Relaxed crystal structures

EuNiP (P-6m2), relaxed in r2SCAN:
{"group": "P-6m2", "cell": {"a": 3.886, "c": 4.243}, "sites": [["Eu", "1a", 0, 0, 0], ["Ni", "1d", "1/3", "2/3", 0.5], ["P", "1f", "2/3", "1/3", 0.5]]}

WNiP (Pnma), relaxed in r2SCAN:
{"group": "Pnma", "cell": {"a": 5.689, "b": 3.721, "c": 6.911}, "sites": [["W", "4c", 0.0282, 0.25, 0.6699], ["Ni", "4c", 0.1361, 0.25, 0.0677], ["P", "4c", 0.7565, 0.25, 0.1218]]}

MoNiP (Pnma), relaxed in r2SCAN:
{"group": "Pnma", "cell": {"a": 5.755, "b": 3.624, "c": 6.988}, "sites": [["Mo", "4c", 0.027, 0.25, 0.6725], ["Ni", "4c", 0.138, 0.25, 0.065], ["P", "4c", 0.7576, 0.25, 0.1187]]}

MnNiP (Pnma), relaxed in r2SCAN:
{"group": "Pnma", "cell": {"a": 5.87, "b": 3.585, "c": 6.793}, "sites": [["Mn", "4c", 0.0285, 0.25, 0.6718], ["Ni", "4c", 0.1458, 0.25, 0.0617], ["P", "4c", 0.7652, 0.25, 0.1263]]}

NiCuP (F-43m), relaxed in r2SCAN:
{"group": "F-43m", "cell": {"a": 5.316}, "sites": [["P", "4a", 0, 0, 0], ["Ni", "4c", 0.25, 0.25, 0.25], ["Cu", "4d", 0.75, 0.75, 0.75]]}

MoNiB (Cmcm), relaxed in r2SCAN:
{"group": "Cmcm", "cell": {"a": 3.164, "b": 12.928, "c": 3.043}, "sites": [["Mo", "4c", 0, 0.4062, 0.25], ["Ni", "4c", 0, 0.2054, 0.25], ["B", "4c", 0, 0.0367, 0.25]]}

MoNiB (Pnma), relaxed in r2SCAN:
{"group": "Pnma", "cell": {"a": 5.713, "b": 3.247, "c": 6.6}, "sites": [["Mo", "4c", 0.0286, 0.25, 0.6691], ["Ni", "4c", 0.1453, 0.25, 0.0573], ["B", "4c", 0.7722, 0.25, 0.1291]]}
